Relaxed structures: I-42d CuAlSe2(110) on Fm-3m K2O(110)

2 cells of CuAlSe2(110) on 3 of K2O(110), with [1-10] along [1-1-2]; the film is strained by −0.4% and −1.7% in the plane and +0.8% along its normal. The learned potential PET-MAD placed the film on the substrate, for up to three pairs of terminations. DFT then relaxed up to 6 Å on each side of the interface, with the rest of the substrate held and the rest of the film rigid, and the same atoms of each slab alone.

The interface (24 Al, 24 Cu, 54 K, 27 O and 48 Se atoms), relaxed in r2SCAN+rVV10:
177
Lattice="4.477 6.3315 0 -8.9541 6.3315 0 0 0 56" pbc="T T F"
K -6.712 4.839 6.591
K -2.235 4.839 6.591
K 2.242 4.839 6.591
K -6.715 7.825 6.593
K -2.237 7.825 6.593
K 2.24 7.825 6.593
O -4.48 6.33 6.87
O -0.002 6.33 6.87
O 4.475 6.33 6.87
O -2.243 3.165 8.784
O 2.234 3.165 8.784
O -2.243 9.497 8.784
K -0.002 1.598 8.917
K -4.476 4.733 8.921
K 0.001 4.733 8.921
K -4.479 7.929 8.917
K -0.002 7.929 8.917
K -4.476 11.064 8.921
O 0 0 11.132
K -2.239 1.583 11.132
K -6.716 4.749 11.132
K -2.239 4.749 11.132
K 2.239 4.749 11.132
O -4.477 6.332 11.132
O 0 6.332 11.132
K -6.716 7.914 11.132
K -2.239 7.914 11.132
K 0 1.583 13.371
O -2.239 3.166 13.371
O 2.239 3.166 13.371
K -4.477 4.749 13.371
K 0 4.749 13.371
K -4.477 7.914 13.371
K 0 7.914 13.371
O -2.239 9.497 13.371
K -4.477 11.08 13.371
O 0 0 15.609
K -2.239 1.583 15.609
K -6.716 4.749 15.609
K -2.239 4.749 15.609
K 2.239 4.749 15.609
O -4.477 6.332 15.609
O 0 6.332 15.609
K -6.716 7.914 15.609
K -2.239 7.914 15.609
K 0 1.583 17.848
O -2.239 3.166 17.848
O 2.239 3.166 17.848
K -4.477 4.749 17.848
K 0 4.749 17.848
K -4.477 7.914 17.848
K 0 7.914 17.848
O -2.239 9.497 17.848
K -4.477 11.08 17.848
O -4.429 6.38 19.915
K -6.614 7.841 19.945
K -2.218 4.769 20.009
O 0.005 0.135 20.133
K 2.194 4.861 20.064
O -0.076 6.246 20.136
K -2.281 11.098 20.147
K -2.065 7.944 20.209
K 1.917 7.912 20.336
K 0.052 2.448 21.505
K -4.458 8.257 21.932
K -4.334 4.883 22.08
O 2.225 3.553 22.298
O -2.272 9.718 22.41
K -4.692 11.497 22.409
O -2.18 3.237 22.461
K -0.392 5.291 22.806
K -0.065 8.478 23.483
O -4.731 6.626 23.771
K -6.616 5.156 24.323
K -6.583 8.325 24.305
K -1.027 2.398 24.698
K -3.182 8.408 24.749
O -1.275 6.885 25.291
K -3.42 5.348 25.572
O -8.418 6.828 25.564
K 2.976 5.106 26.034
Al -0.621 6.797 26.846
Se 1.544 7.695 26.881
Se -5.339 7.487 27.049
Se -0.421 4.362 27.138
Al -7.608 6.741 27.068
Se -2.927 10.621 27.275
Cu -2.446 3.347 27.98
Cu -4.867 9.45 28.157
Cu 2.522 7.149 29.012
Se -1.748 7.492 28.973
Cu -4.13 7.048 29.065
Se 0.406 1.225 29.161
Al 0.464 3.598 29.211
Se -4.037 4.551 29.221
Al -1.753 9.86 29.177
Se 2.645 4.602 29.302
Cu -7.407 6.812 31.141
Cu -0.744 6.848 31.078
Se -2.846 10.746 31.138
Al -2.911 3.689 31.16
Se -0.656 4.449 31.155
Se -5.152 7.638 31.166
Se 1.53 7.638 31.164
Al -5.114 10.025 31.176
Se 0.461 1.283 33.15
Cu 0.438 3.678 33.136
Se -4.012 4.455 33.131
Se 2.704 4.455 33.131
Al -4.031 6.84 33.138
Al 2.685 6.84 33.138
Se -1.778 7.614 33.15
Cu -1.8 10.01 33.136
Cu -2.919 3.681 35.124
Se -0.653 4.456 35.135
Al -7.388 6.84 35.127
Al -0.673 6.839 35.127
Se -5.135 7.616 35.116
Se 1.581 7.616 35.116
Cu -5.157 10.013 35.124
Se -2.892 10.787 35.135
Se 0.465 1.29 37.104
Al 0.446 3.674 37.112
Se -4.016 4.448 37.123
Se 2.7 4.448 37.123
Cu -4.039 6.844 37.11
Cu 2.677 6.844 37.11
Se -1.773 7.621 37.104
Al -1.792 10.005 37.112
Al -2.911 3.674 39.1
Se -0.658 4.45 39.09
Cu -7.396 6.847 39.098
Cu -0.68 6.847 39.098
Se -5.13 7.622 39.108
Se 1.586 7.622 39.108
Al -5.15 10.005 39.1
Se -2.896 10.782 39.09
Se 0.461 1.283 41.096
Cu 0.438 3.678 41.083
Se -4.012 4.455 41.078
Se 2.704 4.455 41.078
Al -4.031 6.84 41.085
Al 2.685 6.84 41.085
Se -1.778 7.614 41.096
Cu -1.8 10.01 41.083
Cu -2.919 3.681 43.071
Se -0.653 4.456 43.082
Al -7.388 6.84 43.073
Al -0.673 6.839 43.073
Se -5.135 7.616 43.063
Se 1.581 7.616 43.063
Cu -5.157 10.013 43.071
Se -2.892 10.787 43.082
Se 0.449 1.314 45.054
Al 0.448 3.706 45.061
Se -4.005 4.437 45.054
Se 2.71 4.437 45.054
Cu -4.056 6.836 45.098
Cu 2.659 6.836 45.098
Se -1.789 7.646 45.054
Al -1.791 10.038 45.061
Al -2.91 3.614 47.045
Se -0.697 4.532 46.979
Se -5.251 7.568 47.05
Se 1.464 7.568 47.05
Al -5.148 9.946 47.045
Se -2.936 10.863 46.979
Cu -7.728 6.988 47.268
Cu -1.013 6.988 47.268
Cu 0.746 3.342 48.385
Al -3.515 6.661 48.383
Al 3.201 6.661 48.383
Cu -1.492 9.673 48.385
Se -3.923 4.424 49.02
Se 2.793 4.424 49.02
Se 0.5 1.299 49.437
Se -1.738 7.63 49.437

The strained slab of I-42d CuAlSe2(110) alone (24 Al, 24 Cu and 48 Se atoms), relaxed in r2SCAN+rVV10:
96
Lattice="4.477 6.3315 0 -8.9541 6.3315 0 0 0 35.84" pbc="T T F"
Se -5.085 7.639 6.578
Se 1.631 7.639 6.578
Se -0.571 4.446 6.989
Se -2.809 10.778 6.989
Cu -2.61 3.357 7.622
Al -6.866 6.681 7.646
Al -0.151 6.681 7.646
Cu -4.848 9.687 7.622
Cu -4.359 6.994 8.743
Cu 2.356 6.994 8.743
Se 0.338 1.249 8.971
Al 0.441 3.63 8.968
Se -4.054 4.538 9.039
Se 2.662 4.538 9.039
Se -1.901 7.58 8.971
Al -1.798 9.961 8.968
Cu -7.419 6.847 10.924
Cu -0.703 6.847 10.925
Al -2.91 3.714 10.967
Se -0.643 4.448 10.966
Se -5.147 7.65 10.962
Se 1.569 7.65 10.962
Al -5.148 10.045 10.967
Se -2.882 10.78 10.966
Se -4.013 4.465 12.944
Se 2.703 4.465 12.944
Se 0.46 1.292 12.963
Cu 0.438 3.688 12.95
Al -4.032 6.849 12.952
Al 2.684 6.849 12.952
Se -1.778 7.624 12.963
Cu -1.801 10.019 12.95
Cu -2.919 3.691 14.938
Se -0.654 4.466 14.949
Al -7.389 6.849 14.94
Al -0.673 6.849 14.94
Se -5.135 7.626 14.93
Se 1.58 7.626 14.93
Cu -5.158 10.023 14.938
Se -2.892 10.797 14.949
Se 0.464 1.3 16.918
Al 0.445 3.684 16.925
Se -4.017 4.458 16.937
Se 2.699 4.458 16.937
Cu -4.04 6.854 16.924
Cu 2.676 6.854 16.924
Se -1.774 7.631 16.918
Al -1.793 10.015 16.925
Al -2.912 3.684 18.914
Se -0.658 4.46 18.904
Cu -7.396 6.857 18.911
Cu -0.681 6.857 18.911
Se -5.131 7.631 18.922
Se 1.585 7.631 18.922
Al -5.15 10.015 18.914
Se -2.897 10.791 18.904
Se 0.46 1.292 20.91
Cu 0.438 3.688 20.897
Se -4.013 4.465 20.891
Se 2.703 4.465 20.891
Al -4.032 6.849 20.899
Al 2.684 6.849 20.899
Se -1.778 7.624 20.91
Cu -1.801 10.019 20.897
Cu -2.919 3.691 22.885
Se -0.654 4.466 22.896
Al -7.389 6.849 22.887
Al -0.673 6.849 22.887
Se -5.135 7.626 22.877
Se 1.58 7.626 22.877
Cu -5.158 10.023 22.885
Se -2.892 10.797 22.896
Se 0.448 1.324 24.868
Al 0.447 3.716 24.874
Se -4.006 4.447 24.867
Se 2.709 4.447 24.867
Cu -4.057 6.846 24.912
Cu 2.659 6.846 24.912
Se -1.79 7.655 24.868
Al -1.792 10.047 24.874
Se -0.698 4.542 26.793
Se -2.937 10.873 26.793
Al -2.911 3.624 26.859
Se -5.252 7.578 26.863
Se 1.463 7.578 26.863
Al -5.149 9.956 26.859
Cu -7.729 6.997 27.082
Cu -1.013 6.997 27.082
Cu 0.746 3.351 28.198
Al -3.516 6.671 28.197
Al 3.2 6.671 28.197
Cu -1.493 9.683 28.198
Se -3.923 4.434 28.834
Se 2.792 4.434 28.834
Se 0.499 1.309 29.251
Se -1.739 7.64 29.251
